Relaxed surfaces of AgIFH (Cmc21)

Miller indices refer to the conventional cell with roughly a = 4.5 Å, b = 15.0 Å, c = 4.5 Å. A slab's termination, or an adsorbate's site, needn't be the most stable one. Unless it was free, the lattice is the bulk crystal's, which may come from another functional.

A (010) slab (4 Ag, 4 F, 4 H and 4 I atoms), relaxed in r2SCAN+rVV10 with the first 7 atoms held:
16
Lattice="4.3406 0 0 0 4.4618 0 0 0 29.4654" pbc="T T F"
Ag 3.269 0 11.958
Ag 1.099 2.231 12.028
I 1.097 0 13.86
F 3.237 2.231 15.606
H 4.09 2.231 16.06
H 1.919 2.231 16.331
F 1.067 2.231 16.786
F 3.231 0 7.047
H 4.079 0 7.504
H 1.923 0 7.772
F 1.064 0 8.216
I 3.267 2.231 10.121
I 3.267 0 18.537
Ag 1.098 0 20.442
Ag 3.264 2.231 20.367
I 1.093 2.231 22.286
